Relaxed structures: Cc Ga2Se3(010) on F-43m ScNiSb(110)

2 cells of Ga2Se3(010) on 3 of ScNiSb(110), with [101] along [1-1-2]; the film is strained by −3.0% and −4.5% in the plane and +2.5% along its normal. The learned potential PET-MAD placed the film on the substrate, for up to three pairs of terminations. DFT then relaxed up to 6 Å on each side of the interface, with the rest of the substrate held and the rest of the film rigid, and the same atoms of each slab alone.

The interface (32 Ga, 33 Ni, 33 Sb, 33 Sc and 48 Se atoms), relaxed in r2SCAN+rVV10:
179
Lattice="4.2891 6.0657 0 -8.5783 6.0657 0 0 0 60.48" pbc="T T F"
Sb 0 3.015 7.199
Sb -4.289 9.081 7.199
Sb 0 9.081 7.199
Sc -4.288 6.031 7.402
Sc 0.001 6.031 7.402
Sc -4.288 12.096 7.402
Ni -2.145 4.454 7.501
Ni 2.144 4.454 7.501
Ni -2.145 10.52 7.501
Ni 0 1.508 9.496
Sc -2.142 3.027 9.451
Sb -6.434 6.076 9.481
Sb -2.145 6.076 9.481
Sb 2.144 6.076 9.481
Ni -4.289 7.574 9.496
Ni 0 7.574 9.496
Sc -6.431 9.093 9.451
Sc -2.142 9.093 9.451
Sc 0.002 0.001 11.616
Sb -4.29 3.034 11.614
Sb -0.001 3.034 11.614
Ni -2.145 4.547 11.616
Ni 2.144 4.547 11.616
Sc -4.287 6.067 11.616
Sc 0.002 6.067 11.616
Sb -4.29 9.1 11.614
Ni -2.145 10.612 11.616
Ni 0 1.516 13.742
Sc -2.145 3.033 13.742
Sc 2.145 3.033 13.742
Sb -6.434 6.066 13.742
Sb -2.145 6.066 13.742
Sb 2.145 6.066 13.742
Ni -4.289 7.582 13.742
Ni 0 7.582 13.742
Sc -2.145 9.099 13.742
Sc 0 0 15.887
Sb -4.289 3.033 15.887
Sb 0 3.033 15.887
Ni -6.434 4.549 15.887
Ni -2.145 4.549 15.887
Ni 2.145 4.549 15.887
Sc -4.289 6.066 15.887
Sc 0 6.066 15.887
Sb -4.289 9.099 15.887
Ni 0 1.516 18.031
Sc -2.145 3.033 18.031
Sc 2.145 3.033 18.031
Sb -6.434 6.066 18.031
Sb -2.145 6.066 18.031
Sb 2.145 6.066 18.031
Ni -4.289 7.582 18.031
Ni 0 7.582 18.031
Sc -2.145 9.099 18.031
Sc 0 0 20.176
Sb -4.289 3.033 20.176
Sb 0 3.033 20.176
Ni -6.434 4.549 20.176
Ni -2.145 4.549 20.176
Ni 2.145 4.549 20.176
Sc -4.289 6.066 20.176
Sc 0 6.066 20.176
Sb -4.289 9.099 20.176
Ni 0 1.516 22.321
Sc -2.145 3.033 22.321
Sc 2.145 3.033 22.321
Sb -6.434 6.066 22.321
Sb -2.145 6.066 22.321
Sb 2.145 6.066 22.321
Ni -4.289 7.582 22.321
Ni 0 7.582 22.321
Sc -2.145 9.099 22.321
Sb -0.005 3.023 24.443
Ni 2.137 4.549 24.436
Sb -4.284 9.095 24.432
Ni -2.139 4.541 24.455
Sc -4.289 6.052 24.465
Sc -0.001 6.06 24.484
Sb -0.005 9.085 24.475
Ni -2.141 10.607 24.451
Sc -4.29 12.113 24.468
Sc -6.431 9.056 26.543
Ni -0.004 1.472 26.587
Sc -2.146 2.978 26.59
Sb -2.12 6.044 26.613
Sb -6.434 6.07 26.612
Sb 2.124 6.06 26.604
Ni -4.264 7.57 26.553
Sc -2.158 9.087 26.596
Ni -0.016 7.555 26.706
Sb -0.02 3.073 28.613
Ni 2.085 4.527 28.574
Sb -4.259 9.182 28.63
Sb -4.308 3.193 28.674
Ni -2.136 4.463 28.65
Ni -6.367 4.625 28.699
Sc -4.224 6.216 28.79
Sc 4.205 6.052 28.922
Sc 0.006 6.08 29.068
Se -2.25 5.89 30.554
Ga 2.131 4.462 30.811
Ga -6.158 5.593 30.842
Se 0.662 8.029 30.998
Se -6.053 8.124 31.503
Se -4.16 11.355 31.553
Ga -2.876 5.776 32.949
Se -3.016 8.225 33.015
Ga -0.653 8.727 32.981
Se -5.166 5.059 33.072
Se 1.15 5.101 33.068
Se -1 2.203 33.249
Ga 1.338 2.711 33.423
Ga 3.369 5.893 33.616
Se -1.843 5.381 35.043
Se 0.26 7.975 35.193
Ga -3.946 8.988 35.168
Ga -1.923 3.077 35.301
Se -6.123 7.882 35.334
Se -3.924 11.294 35.427
Se -0.815 1.89 37.152
Ga 1.356 2.937 37.19
Se -5.006 5.248 37.171
Se 1.428 5.248 37.171
Se -2.959 7.955 37.152
Ga -0.788 9.003 37.19
Se -1.976 5.154 39.084
Se -4.121 11.22 39.084
Ga -1.805 2.752 39.209
Ga -6.093 5.787 39.167
Ga 0.34 5.787 39.167
Ga -3.95 8.818 39.209
Se -6.267 8.19 39.294
Se 0.167 8.19 39.294
Se -0.719 2.216 41.205
Se -5.104 4.923 41.224
Se 1.329 4.923 41.224
Ga -2.932 5.97 41.186
Ga 3.502 5.97 41.186
Se -2.863 8.281 41.205
Se -1.887 4.922 43.129
Se -6.078 8.281 43.148
Se 0.356 8.281 43.148
Se -4.032 10.988 43.129
Ga -6.149 5.97 43.167
Ga 0.284 5.97 43.167
Se -0.904 2.122 45.061
Ga 1.412 2.754 45.144
Se -3.049 8.187 45.061
Ga -0.732 8.819 45.144
Ga -2.877 5.785 45.185
Ga 3.556 5.785 45.185
Se -5.195 5.157 45.271
Se 1.239 5.157 45.271
Ga -1.86 2.937 47.162
Se -1.791 5.248 47.182
Se -6.177 7.956 47.2
Se 0.257 7.956 47.2
Ga -4.004 9.003 47.162
Se -3.936 11.314 47.182
Se -0.812 1.891 49.101
Se -5.04 5.25 49.129
Se 1.394 5.25 49.129
Se -2.957 7.957 49.101
Ga 1.373 2.938 49.158
Ga -0.772 9.003 49.158
Se -1.967 5.164 50.906
Se -4.111 11.23 50.906
Ga -1.834 2.781 51.141
Ga -3.978 8.847 51.141
Ga -6.06 5.732 51.189
Ga 0.373 5.732 51.189
Se -6.271 8.17 51.248
Se 0.162 8.17 51.248
Ga -3.294 6.055 52.694
Ga 3.14 6.055 52.694
Se -0.717 2.206 53.145
Se -2.861 8.271 53.145
Se -5.243 5.026 53.31
Se 1.191 5.026 53.31

The strained slab of Cc Ga2Se3(010) alone (32 Ga and 48 Se atoms), relaxed in r2SCAN+rVV10:
80
Lattice="4.2891 6.0657 0 -8.5783 6.0657 0 0 0 35.84" pbc="T T F"
Se -2.023 4.96 6.788
Se -4.167 11.026 6.789
Se -6.08 8.243 6.938
Se 0.353 8.242 6.938
Ga -6.511 6.021 7.372
Ga -0.077 6.02 7.371
Se -0.918 2.066 8.843
Se -3.063 8.132 8.844
Ga -2.838 5.698 8.909
Ga 3.596 5.698 8.909
Ga 1.375 2.74 8.952
Ga -0.77 8.806 8.952
Se -5.178 5.127 9.161
Se 1.255 5.127 9.162
Ga -1.851 2.893 10.946
Ga -3.995 8.959 10.946
Se -1.812 5.21 10.965
Se -6.182 7.913 10.985
Se 0.251 7.913 10.986
Se -3.957 11.275 10.965
Se -0.819 1.847 12.895
Ga 1.352 2.894 12.934
Se -5.01 5.205 12.915
Se 1.423 5.205 12.915
Se -2.964 7.912 12.895
Ga -0.793 8.96 12.934
Se -1.981 5.112 14.828
Se -4.126 11.177 14.828
Ga -6.098 5.744 14.911
Ga 0.336 5.744 14.911
Ga -1.81 2.709 14.952
Se -6.272 8.147 15.038
Se 0.162 8.147 15.038
Ga -3.954 8.775 14.952
Se -0.723 2.173 16.949
Ga -2.937 5.927 16.929
Ga 3.497 5.927 16.929
Se -2.868 8.238 16.949
Se -5.109 4.88 16.967
Se 1.325 4.88 16.967
Se -1.891 4.879 18.872
Ga -6.154 5.927 18.911
Ga 0.279 5.927 18.911
Se -6.083 8.238 18.892
Se 0.351 8.238 18.892
Se -4.036 10.945 18.872
Se -0.909 2.079 20.805
Se -3.053 8.144 20.805
Ga 1.408 2.711 20.887
Ga -2.882 5.742 20.929
Ga 3.552 5.742 20.929
Ga -0.737 8.777 20.887
Se -5.199 5.114 21.015
Se 1.234 5.114 21.015
Ga -1.864 2.894 22.906
Se -1.796 5.206 22.926
Se -6.181 7.913 22.944
Se 0.253 7.913 22.944
Ga -4.009 8.96 22.906
Se -3.94 11.271 22.926
Se -0.817 1.849 24.845
Se -2.961 7.914 24.845
Ga 1.368 2.895 24.901
Se -5.045 5.208 24.872
Se 1.389 5.208 24.872
Ga -0.777 8.96 24.901
Se -1.971 5.121 26.65
Se -4.116 11.187 26.65
Ga -1.838 2.738 26.884
Ga -6.065 5.689 26.933
Ga 0.369 5.689 26.933
Ga -3.983 8.804 26.884
Se -6.276 8.127 26.991
Se 0.158 8.127 26.991
Ga -3.298 6.012 28.438
Ga 3.135 6.012 28.438
Se -0.722 2.163 28.889
Se -2.866 8.228 28.889
Se -5.247 4.983 29.054
Se 1.186 4.983 29.054
